Relaxed structures from a DFT study of Mo on W's site in W (Im-3m)

They can include metastable forms and reference structures, such as a clean host or a free molecule. Learned potentials proposed many of the starting structures, and made any amorphous part.

A periodic cell (MoW215), relaxed in r2SCAN:
216
Lattice="-9.507 9.507 9.507 9.507 -9.507 9.507 9.507 9.507 -9.507" pbc="T T T"
W 7.924 7.924 -7.924
W 6.339 6.339 -6.339
W 9.507 6.339 -6.339
W 6.339 9.507 -6.339
W 4.753 4.753 -4.753
W 7.922 4.754 -4.754
W 11.091 4.754 -4.754
W 4.754 7.922 -4.754
W 7.923 7.923 -4.753
W 4.754 11.091 -4.754
W 3.168 3.168 -3.168
W 6.338 3.169 -3.169
W 9.507 3.169 -3.169
W 12.676 3.169 -3.169
W 3.169 6.338 -3.169
W 6.338 6.338 -3.169
W 9.507 6.338 -3.169
W 3.169 9.507 -3.169
W 6.338 9.507 -3.169
W 3.169 12.676 -3.169
W 1.583 1.583 -1.583
W 4.754 1.584 -1.584
W 7.923 1.585 -1.585
W 11.091 1.585 -1.585
W 14.26 1.584 -1.584
W 1.584 4.754 -1.584
W 4.753 4.753 -1.585
W 7.922 4.753 -1.585
W 11.091 4.753 -1.585
W 1.585 7.923 -1.585
W 4.753 7.922 -1.585
W 7.922 7.922 -1.584
W 1.585 11.091 -1.585
W 4.753 11.091 -1.585
W 1.584 14.26 -1.584
Mo 0 0 0
W 3.17 0 0
W 6.339 0 0
W 9.507 0 0
W 12.675 0 0
W 15.844 0 0
W 0 3.17 0
W 3.168 3.168 0
W 6.338 3.169 0
W 9.507 3.169 0
W 12.676 3.169 0
W 0 6.339 0
W 3.169 6.338 0
W 6.338 6.338 0
W 9.507 6.338 0
W 0 9.507 0
W 3.169 9.507 0
W 6.338 9.507 0
W 0 12.675 0
W 3.169 12.676 0
W 0 15.844 0
W 1.583 -1.583 1.583
W 4.754 -1.584 1.584
W 7.923 -1.585 1.585
W 11.091 -1.585 1.585
W 14.26 -1.584 1.584
W -1.583 1.583 1.583
W 1.583 1.583 1.583
W 4.754 1.584 1.584
W 7.923 1.585 1.585
W 11.091 1.585 1.585
W 14.26 1.584 1.584
W -1.584 4.754 1.584
W 1.584 4.754 1.584
W 4.753 4.753 1.585
W 7.922 4.753 1.585
W 11.091 4.753 1.585
W -1.585 7.923 1.585
W 1.585 7.923 1.585
W 4.753 7.922 1.585
W 7.922 7.922 1.584
W -1.585 11.091 1.585
W 1.585 11.091 1.585
W 4.753 11.091 1.585
W -1.584 14.26 1.584
W 1.584 14.26 1.584
W 3.168 -3.168 3.168
W 6.338 -3.169 3.169
W 9.507 -3.169 3.169
W 12.676 -3.169 3.169
W 0 0 3.17
W 3.168 0 3.168
W 6.338 0 3.169
W 9.507 0 3.169
W 12.676 0 3.169
W -3.168 3.168 3.168
W 0 3.168 3.168
W 3.168 3.168 3.168
W 6.338 3.169 3.169
W 9.507 3.169 3.169
W 12.676 3.169 3.169
W -3.169 6.338 3.169
W 0 6.338 3.169
W 3.169 6.338 3.169
W 6.338 6.338 3.169
W 9.507 6.338 3.169
W -3.169 9.507 3.169
W 0 9.507 3.169
W 3.169 9.507 3.169
W 6.338 9.507 3.169
W -3.169 12.676 3.169
W 0 12.676 3.169
W 3.169 12.676 3.169
W 4.753 -4.753 4.753
W 7.922 -4.754 4.754
W 11.091 -4.754 4.754
W 1.584 -1.584 4.754
W 4.753 -1.585 4.753
W 7.922 -1.585 4.753
W 11.091 -1.585 4.753
W -1.584 1.584 4.754
W 1.584 1.584 4.754
W 4.753 1.585 4.753
W 7.922 1.585 4.753
W 11.091 1.585 4.753
W -4.753 4.753 4.753
W -1.585 4.753 4.753
W 1.585 4.753 4.753
W 4.753 4.753 4.753
W 7.922 4.754 4.754
W 11.091 4.754 4.754
W -4.754 7.922 4.754
W -1.585 7.922 4.753
W 1.585 7.922 4.753
W 4.754 7.922 4.754
W 7.923 7.923 4.753
W -4.754 11.091 4.754
W -1.585 11.091 4.753
W 1.585 11.091 4.753
W 4.754 11.091 4.754
W 6.339 -6.339 6.339
W 9.507 -6.339 6.339
W 3.169 -3.169 6.338
W 6.338 -3.169 6.338
W 9.507 -3.169 6.338
W 0 0 6.339
W 3.169 0 6.338
W 6.338 0 6.338
W 9.507 0 6.338
W -3.169 3.169 6.338
W 0 3.169 6.338
W 3.169 3.169 6.338
W 6.338 3.169 6.338
W 9.507 3.169 6.338
W -6.339 6.339 6.339
W -3.169 6.338 6.338
W 0 6.338 6.338
W 3.169 6.338 6.338
W 6.339 6.339 6.339
W 9.507 6.339 6.339
W -6.339 9.507 6.339
W -3.169 9.507 6.338
W 0 9.507 6.338
W 3.169 9.507 6.338
W 6.339 9.507 6.339
W 7.924 -7.924 7.924
W 4.754 -4.754 7.922
W 7.923 -4.753 7.923
W 1.585 -1.585 7.923
W 4.753 -1.585 7.922
W 7.922 -1.584 7.922
W -1.585 1.585 7.923
W 1.585 1.585 7.923
W 4.753 1.585 7.922
W 7.922 1.584 7.922
W -4.754 4.754 7.922
W -1.585 4.753 7.922
W 1.585 4.753 7.922
W 4.754 4.754 7.922
W 7.923 4.753 7.923
W -7.924 7.924 7.924
W -4.753 7.923 7.923
W -1.584 7.922 7.922
W 1.584 7.922 7.922
W 4.753 7.923 7.923
W 7.924 7.924 7.924
W 6.339 -6.339 9.507
W 3.169 -3.169 9.507
W 6.338 -3.169 9.507
W 0 0 9.507
W 3.169 0 9.507
W 6.338 0 9.507
W -3.169 3.169 9.507
W 0 3.169 9.507
W 3.169 3.169 9.507
W 6.338 3.169 9.507
W -6.339 6.339 9.507
W -3.169 6.338 9.507
W 0 6.338 9.507
W 3.169 6.338 9.507
W 6.339 6.339 9.507
W 4.754 -4.754 11.091
W 1.585 -1.585 11.091
W 4.753 -1.585 11.091
W -1.585 1.585 11.091
W 1.585 1.585 11.091
W 4.753 1.585 11.091
W -4.754 4.754 11.091
W -1.585 4.753 11.091
W 1.585 4.753 11.091
W 4.754 4.754 11.091
W 3.169 -3.169 12.676
W 0 0 12.675
W 3.169 0 12.676
W -3.169 3.169 12.676
W 0 3.169 12.676
W 3.169 3.169 12.676
W 1.584 -1.584 14.26
W -1.584 1.584 14.26
W 1.584 1.584 14.26
W 0 0 15.844
